Relaxed surfaces of CaPd5Te (P4/mmm)

Miller indices refer to the conventional cell with roughly a = 4.2 Å, c = 7.4 Å. A slab's termination, or an adsorbate's site, needn't be the most stable one. Unless it was free, the lattice is the bulk crystal's, which may come from another functional.

A (001) slab (4 Ca, 20 Pd and 4 Te atoms), relaxed in RPBE:
28
Lattice="6.0181 0 0 0 6.0181 0 0 0 29.9081" pbc="T T F"
Te 3.009 0 7.933
Pd 1.38 1.629 9.136
Pd 4.638 1.629 9.136
Pd 1.38 4.389 9.136
Pd 4.638 4.389 9.136
Ca 0 0 11.18
Pd 3.009 0 11.215
Ca 3.009 3.009 11.18
Pd 0 3.009 11.289
Pd 1.525 1.484 13.33
Pd 4.493 1.484 13.33
Pd 1.525 4.534 13.33
Pd 4.493 4.534 13.33
Te 0 3.009 14.896
Te 3.009 0 15.012
Pd 1.484 1.525 16.578
Pd 4.534 1.525 16.578
Pd 1.484 4.493 16.578
Pd 4.534 4.493 16.578
Pd 3.009 0 18.62
Ca 0 0 18.728
Pd 0 3.009 18.693
Ca 3.009 3.009 18.728
Pd 1.629 1.38 20.772
Pd 4.389 1.38 20.772
Pd 1.629 4.638 20.772
Pd 4.389 4.638 20.772
Te 0 3.009 21.975

A (001) slab with H added as an adsorbate (4 Ca, 1 H, 20 Pd and 4 Te atoms), relaxed in RPBE with the first 15 atoms held:
29
Lattice="6.0181 0 0 0 6.0181 0 0 0 29.9081" pbc="T T F"
Te 3.009 0 6.683
Pd 1.38 1.629 7.886
Pd 4.638 1.629 7.886
Pd 1.38 4.389 7.886
Pd 4.638 4.389 7.886
Ca 0 0 9.93
Ca 3.009 3.009 9.93
Pd 3.009 0 9.965
Pd 0 3.009 10.039
Pd 1.525 1.484 12.08
Pd 4.493 1.484 12.08
Pd 1.525 4.534 12.08
Pd 4.493 4.534 12.08
Te 0 3.009 13.646
Te 3.009 0 13.762
Pd 1.488 1.521 15.347
Pd 4.53 1.521 15.347
Pd 1.488 4.497 15.347
Pd 4.53 4.497 15.347
Pd 3.009 0 17.406
Pd 0 3.009 17.433
Ca 0 0 17.485
Ca 3.009 3.009 17.485
H 3.009 0 19.345
Pd 1.59 1.419 19.542
Pd 4.428 1.419 19.542
Pd 1.59 4.599 19.542
Pd 4.428 4.599 19.542
Te 0 3.009 20.859

A (001) slab with H added as an adsorbate (4 Ca, 1 H, 20 Pd and 4 Te atoms), relaxed in RPBE with the first 15 atoms held:
29
Lattice="6.0181 0 0 0 6.0181 0 0 0 29.9081" pbc="T T F"
Te 3.009 0 6.683
Pd 1.38 1.629 7.886
Pd 4.638 1.629 7.886
Pd 1.38 4.389 7.886
Pd 4.638 4.389 7.886
Ca 0 0 9.93
Ca 3.009 3.009 9.93
Pd 3.009 0 9.965
Pd 0 3.009 10.039
Pd 1.525 1.484 12.08
Pd 4.493 1.484 12.08
Pd 1.525 4.534 12.08
Pd 4.493 4.534 12.08
Te 0 3.009 13.646
Te 3.009 0 13.762
Pd 1.484 1.511 15.339
Pd 4.534 1.511 15.339
Pd 1.498 4.477 15.34
Pd 4.52 4.477 15.34
Pd 0 2.986 17.424
Ca 0 5.983 17.448
Pd 3.009 5.987 17.436
Ca 3.009 2.967 17.501
Pd 1.594 4.598 19.531
Pd 4.424 4.598 19.531
Pd 1.529 1.372 19.608
Pd 4.489 1.372 19.608
H 3.009 2.213 19.849
Te 0 3.071 20.905

A (001) slab with S added as an adsorbate (4 Ca, 20 Pd, 1 S and 4 Te atoms), relaxed in RPBE with the first 15 atoms held:
29
Lattice="6.0181 0 0 0 6.0181 0 0 0 29.9081" pbc="T T F"
Te 3.009 0 6.683
Pd 1.38 1.629 7.886
Pd 4.638 1.629 7.886
Pd 1.38 4.389 7.886
Pd 4.638 4.389 7.886
Ca 0 0 9.93
Ca 3.009 3.009 9.93
Pd 3.009 0 9.965
Pd 0 3.009 10.039
Pd 1.525 1.484 12.08
Pd 4.493 1.484 12.08
Pd 1.525 4.534 12.08
Pd 4.493 4.534 12.08
Te 0 3.009 13.646
Te 3.009 0 13.762
Pd 1.487 1.522 15.358
Pd 4.531 1.522 15.358
Pd 1.487 4.496 15.358
Pd 4.531 4.496 15.358
Pd 3.009 0 17.396
Ca 0 0 17.46
Pd 0 3.009 17.479
Ca 3.009 3.009 17.46
Pd 1.527 1.482 19.554
Pd 4.49 1.482 19.554
Pd 1.527 4.537 19.554
Pd 4.49 4.537 19.554
S 3.009 0 20.629
Te 0 3.009 21.074
